Relaxed structures: SrAg2GeS4

In SrAg2GeS4, one Ag atom in 8 was replaced by Na or Cu. All runs used one cell of 32 atoms, in which the atoms and the lattice relaxed.

SrAg2GeS4 (I222), relaxed in HSE06 (our DFT code):
{"group": "I222", "cell": {"a": 6.802, "b": 6.983, "c": 7.704}, "sites": [["Ag", "4i", 0, 0, 0.2914], ["Ge", "2d", 0, 0.5, 0], ["S", "8k", 0.1885, 0.3153, 0.8355], ["Sr", "2b", 0, 0.5, 0.5]]}

SrAg2GeS4 (I222), relaxed in SG4 (VASP):
{"group": "I222", "cell": {"a": 6.716, "b": 6.779, "c": 7.6}, "sites": [["Ag", "4i", 0, 0, 0.3024], ["Ge", "2d", 0, 0.5, 0], ["S", "8k", 0.1911, 0.308, 0.8342], ["Sr", "2b", 0, 0.5, 0.5]]}

SrAg2GeS4 (I222), relaxed in r2SCAN+D3(BJ) (our DFT code):
{"group": "I222", "cell": {"a": 6.793, "b": 6.851, "c": 7.586}, "sites": [["Ag", "4i", 0, 0, 0.2986], ["Ge", "2d", 0, 0.5, 0], ["S", "8k", 0.1892, 0.31, 0.8354], ["Sr", "2b", 0, 0.5, 0.5]]}

Na substituting for Ag in SrAg2GeS4 (I222), 1 in 8, relaxed in HSE06 (our DFT code):
32
Lattice="6.8445 -6.981 0 6.872 7.0077 0 -6.8582 -0.0134 7.6677" pbc="T T T"
Ge 6.851 -3.462 0.003
Sr 3.541 0.049 0
Sr 10.175 -0.023 0
Ge 6.866 3.488 0.003
S 8.129 -2.159 1.25
S 5.588 2.186 1.25
S 5.553 -4.718 1.288
S 1.291 -2.263 1.288
Ag 3.422 -3.49 1.608
Ag 3.436 3.504 1.817
Na 0 0 1.915
Ag 6.858 0.013 2.193
S 4.724 -1.274 2.589
S 2.208 1.348 2.558
S 8.993 1.301 2.589
S 4.664 5.659 2.558
Sr 6.859 -3.422 3.839
Ge 3.431 0.026 3.834
Sr 6.858 3.449 3.839
Ge 3.441 6.982 3.834
S 2.109 -1.288 5.049
S -2.109 1.288 5.049
S 4.71 1.27 5.157
S 2.162 5.738 5.157
Ag 6.858 0.013 5.436
Ag 0 0 5.57
Ag 3.422 -3.49 6.023
Ag 3.436 3.504 6.031
S 1.289 -4.785 6.433
S -1.292 -2.213 6.377
S 5.555 -2.196 6.433
S 1.292 2.213 6.377

Na substituting for Ag in SrAg2GeS4 (I222), 1 in 8, relaxed in PBEsol (our DFT code):
32
Lattice="6.7327 -6.8088 0 6.7944 6.8686 0 -6.7635 -0.0299 7.5739" pbc="T T T"
Sr 3.452 0.05 0.001
Sr 10.075 0.01 0.001
S 8.019 -2.062 1.236
S 5.508 2.122 1.236
S 5.43 -4.649 1.274
S 1.302 -2.16 1.274
Ag 3.366 -3.404 1.499
Ag 3.397 3.434 1.538
Na 0 0 2.163
Ag 6.764 0.03 2.261
S 4.672 -1.262 2.534
S 8.855 1.322 2.534
S 2.18 1.41 2.513
S 4.615 5.458 2.513
Sr 6.772 -3.312 3.787
Ge 3.374 0.049 3.783
Sr 6.755 3.372 3.787
Ge 3.42 6.819 3.783
S 2.044 -1.288 4.987
S -2.044 1.288 4.987
S 4.671 1.295 5.11
S 2.124 5.574 5.11
Ag 6.764 0.03 5.271
Ag 0 0 5.539
Ag 3.366 -3.404 6.064
Ag 3.397 3.434 6.05
S 1.289 -4.719 6.323
S -1.308 -2.134 6.281
S 5.444 -2.09 6.323
S 1.308 2.134 6.281
Ge -0.022 -3.414 7.57
Ge 0.022 3.414 7.57

Na substituting for Ag in SrAg2GeS4 (I222), 1 in 8, relaxed in r2SCAN (our DFT code):
32
Lattice="6.8139 -6.9308 0 6.8669 6.9824 0 -6.8404 -0.0258 7.6469" pbc="T T T"
Ge 6.823 -3.443 0.001
Sr 3.498 0.05 -0.001
Sr 10.183 0.002 -0.001
Ge 6.857 3.494 0.001
S 8.1 -2.127 1.241
S 5.581 2.179 1.241
S 5.522 -4.715 1.275
S 1.292 -2.216 1.275
Ag 3.407 -3.465 1.526
Ag 3.433 3.491 1.607
Na 0 0 2.089
Ag 6.84 0.026 2.281
S 4.71 -1.267 2.574
S 8.971 1.319 2.574
S 2.205 1.385 2.553
S 4.662 5.598 2.553
Sr 6.846 -3.394 3.826
Ge 3.415 0.041 3.819
Sr 6.835 3.446 3.826
Ge 3.452 6.941 3.819
S 2.09 -1.284 5.028
S -2.09 1.284 5.028
S 4.708 1.289 5.136
S 2.159 5.693 5.136
Ag 6.84 0.026 5.329
Ag 0 0 5.568
Ag 3.407 -3.465 6.121
Ag 3.433 3.491 6.099
S 1.286 -4.769 6.4
S -1.306 -2.193 6.366
S 5.528 -2.162 6.4
S 1.306 2.193 6.366

Na substituting for Ag in SrAg2GeS4 (I222), 1 in 8, relaxed in SG4 (VASP):
32
Lattice="6.7107 -6.7902 0 6.7979 6.8752 0 -6.7543 -0.0425 7.5522" pbc="T T T"
S 8.001 -2.046 1.216
S 5.507 2.131 1.216
S 5.423 -4.647 1.265
S 1.288 -2.143 1.265
Ag 3.355 -3.395 1.493
Ag 3.399 3.438 1.516
Ag 6.754 0.043 2.233
Na 0 0 2.307
S 4.664 -1.253 2.524
S 8.844 1.338 2.524
S 2.186 1.421 2.502
S 4.612 5.454 2.502
Sr 6.759 -3.284 3.771
Ge 3.373 0.06 3.768
Sr 6.749 3.369 3.771
Ge 3.425 6.815 3.768
S 2.04 -1.276 4.959
S -2.04 1.276 4.959
S 4.667 1.307 5.086
S 2.131 5.568 5.086
Ag 6.754 0.043 5.251
Ag 0 0 5.594
Ag 3.355 -3.395 6.024
Ag 3.399 3.438 6.027
S 1.281 -4.713 6.296
S -1.31 -2.136 6.266
S 5.43 -2.077 6.296
S 1.31 2.136 6.266
Ge -0.028 -3.42 7.546
Sr -3.321 0.014 7.549
Sr 3.321 -0.014 7.549
Ge 0.028 3.42 7.546

Na substituting for Ag in SrAg2GeS4 (I222), 1 in 8, relaxed in r2SCAN+D3(BJ) (our DFT code):
32
Lattice="6.807 -6.8662 0 6.8467 6.9045 0 -6.8269 -0.0191 7.5539" pbc="T T T"
Ge 6.814 -3.418 0.002
Sr 3.481 0.041 0
Sr 10.173 -0.002 0
Ge 6.84 3.456 0.002
S 8.091 -2.101 1.229
S 5.563 2.139 1.229
S 5.506 -4.687 1.26
S 1.301 -2.179 1.26
Ag 3.404 -3.433 1.525
Ag 3.423 3.452 1.595
Na 0 0 2.03
Ag 6.827 0.019 2.237
S 4.702 -1.274 2.541
S 8.952 1.313 2.541
S 2.182 1.373 2.522
S 4.664 5.531 2.522
Sr 6.832 -3.371 3.781
Ge 3.402 0.032 3.773
Sr 6.822 3.41 3.781
Ge 3.445 6.872 3.773
S 2.085 -1.296 4.973
S -2.085 1.296 4.973
S 4.696 1.29 5.069
S 2.151 5.615 5.069
Ag 6.827 0.019 5.282
Ag 0 0 5.562
Ag 3.404 -3.433 6.004
Ag 3.423 3.452 5.993
S 1.287 -4.747 6.325
S -1.3 -2.155 6.288
S 5.52 -2.12 6.325
S 1.3 2.155 6.288

Cu substituting for Ag in SrAg2GeS4 (I222), 1 in 8, relaxed in HSE06 (our DFT code):
32
Lattice="6.7348 -6.9291 0 6.7364 6.9304 0 -6.7356 -0.0007 7.7428" pbc="T T T"
Ge 6.745 -3.502 0.03
Ge 6.726 3.504 0.03
S 5.508 -4.829 1.297
S 8.025 -2.193 1.291
S 1.226 -2.1 1.297
S 5.447 2.195 1.291
Ag 3.367 -3.465 1.629
Ag 3.368 3.465 1.582
Cu 0 0 2.234
Ag 6.736 0.001 2.284
S 4.621 -1.295 2.582
S 1.928 1.177 2.588
S 8.85 1.297 2.582
S 4.808 5.754 2.588
Ge -3.311 0.025 3.844
Ge 3.311 -0.025 3.844
Sr -0.002 -3.426 3.883
Sr 0.002 3.426 3.883
S 4.604 1.301 5.067
S 2.132 5.63 5.067
S 2.092 -1.312 5.167
S -2.092 1.312 5.167
Ag 0 0 5.519
Ag 6.736 0.001 5.462
Ag 3.367 -3.465 6.101
Ag 3.368 3.465 6.125
S 1.263 -4.78 6.469
S -1.273 -2.189 6.528
S 5.471 -2.149 6.469
S 1.273 2.189 6.528
Sr -3.414 -0.014 7.73
Sr 3.414 0.014 7.73

Cu substituting for Ag in SrAg2GeS4 (I222), 1 in 8, relaxed in PBEsol (our DFT code):
32
Lattice="6.6582 -6.7207 0 6.6735 6.7354 0 -6.6658 -0.0074 7.65" pbc="T T T"
Ge 6.675 -3.394 0.037
Ge 6.657 3.408 0.037
S 5.464 -4.755 1.315
S 7.961 -2.062 1.29
S 1.195 -1.966 1.315
S 5.371 2.077 1.29
Ag 3.329 -3.36 1.531
Ag 3.337 3.368 1.515
Cu 0 0 2.196
Ag 6.666 0.007 2.333
S 4.598 -1.317 2.538
S 1.894 1.18 2.541
S 8.734 1.332 2.538
S 4.779 5.556 2.541
Ge 3.372 -6.694 3.801
Sr -0.009 -3.343 3.84
Ge 3.286 -0.027 3.801
Sr 0.009 3.343 3.84
S 4.582 1.311 5.025
S 2.091 5.425 5.025
S 2.051 -1.312 5.125
S -2.051 1.312 5.125
Ag 0 0 5.23
Ag 6.666 0.007 5.314
Ag 3.329 -3.36 6.159
Ag 3.337 3.368 6.187
S 1.268 -4.681 6.377
S -1.284 -2.084 6.437
S 5.39 -2.04 6.377
S 1.284 2.084 6.437
Sr -3.362 -0.014 7.641
Sr 3.362 0.014 7.641

Cu substituting for Ag in SrAg2GeS4 (I222), 1 in 8, relaxed in r2SCAN (our DFT code):
32
Lattice="6.731 -6.8719 0 6.735 6.8755 0 -6.733 -0.0018 7.7167" pbc="T T T"
Ge 6.744 -3.474 0.032
Ge 6.722 3.478 0.032
S 5.522 -4.821 1.302
S 8.029 -2.153 1.287
S 1.209 -2.051 1.302
S 5.437 2.156 1.287
Ag 3.367 3.438 1.525
Ag 3.365 -3.436 1.555
Cu 0 0 2.252
Ag 6.733 0.002 2.345
S 4.626 -1.312 2.575
S 1.914 1.167 2.582
S 8.84 1.316 2.575
S 4.821 5.708 2.582
Ge -3.314 0.032 3.836
Ge 3.314 -0.032 3.836
Sr -0.004 -3.408 3.873
Sr 0.004 3.408 3.873
S 4.606 1.308 5.05
S 2.129 5.568 5.05
S 2.089 -1.32 5.158
S -2.089 1.32 5.158
Ag 0 0 5.309
Ag 6.733 0.002 5.367
Ag 3.365 -3.436 6.184
Ag 3.367 3.438 6.224
S 1.267 -4.758 6.447
S 5.464 -2.114 6.447
S -1.277 -2.157 6.507
S 1.277 2.157 6.507
Sr -3.401 -0.013 7.705
Sr 3.401 0.013 7.705

Cu substituting for Ag in SrAg2GeS4 (I222), 1 in 8, relaxed in SG4 (VASP):
32
Lattice="6.6532 -6.7179 0 6.6669 6.731 0 -6.6601 -0.0066 7.6219" pbc="T T T"
Ge 6.668 -3.393 0.037
Ge 6.652 3.407 0.037
S 5.459 -4.754 1.307
S 7.951 -2.063 1.283
S 1.194 -1.964 1.307
S 5.369 2.076 1.283
Ag 3.327 -3.359 1.526
Ag 3.333 3.366 1.524
Cu 0 0 2.184
Ag 6.66 0.007 2.322
S 4.593 -1.318 2.533
S 1.899 1.182 2.536
S 8.727 1.331 2.533
S 4.768 5.549 2.536
Ge 3.368 -6.689 3.788
Sr -0.007 -3.343 3.826
Ge 3.285 -0.029 3.788
Sr 0.007 3.343 3.826
S 4.577 1.308 5.005
S 2.09 5.423 5.005
S 2.051 -1.313 5.105
S -2.051 1.313 5.105
Ag 0 0 5.183
Ag 6.66 0.007 5.302
Ag 3.327 -3.359 6.141
Ag 3.333 3.366 6.157
S 1.267 -4.68 6.358
S -1.28 -2.083 6.415
S 5.386 -2.038 6.358
S 1.28 2.083 6.415
Sr -3.358 -0.014 7.614
Sr 3.358 0.014 7.614

Cu substituting for Ag in SrAg2GeS4 (I222), 1 in 8, relaxed in r2SCAN+D3(BJ) (our DFT code):
32
Lattice="6.7264 -6.7834 0 6.7312 6.7878 0 -6.7288 -0.0022 7.6235" pbc="T T T"
Ge 6.743 -3.433 0.033
Ge 6.715 3.437 0.033
S 5.53 -4.795 1.286
S 8.026 -2.105 1.271
S 1.196 -1.989 1.286
S 5.432 2.109 1.271
Ag 3.363 -3.392 1.559
Ag 3.366 3.394 1.563
Cu 0 0 2.139
Ag 6.729 0.002 2.287
S 4.624 -1.318 2.545
S 1.92 1.174 2.547
S 8.834 1.322 2.545
S 4.811 5.614 2.547
Sr -0.005 -3.363 3.825
Ge -3.311 0.029 3.788
Ge 3.311 -0.029 3.788
Sr 0.005 3.363 3.825
S 4.606 1.309 4.989
S 2.125 5.479 4.989
S 2.082 -1.317 5.095
S -2.082 1.317 5.095
Ag 0 0 5.29
Ag 6.729 0.002 5.311
Ag 3.363 -3.392 6.114
Ag 3.366 3.394 6.139
S 1.27 -4.712 6.362
S -1.28 -2.114 6.434
S 5.456 -2.071 6.362
S 1.28 2.114 6.434
Sr -3.395 -0.008 7.613
Sr 3.395 0.008 7.613
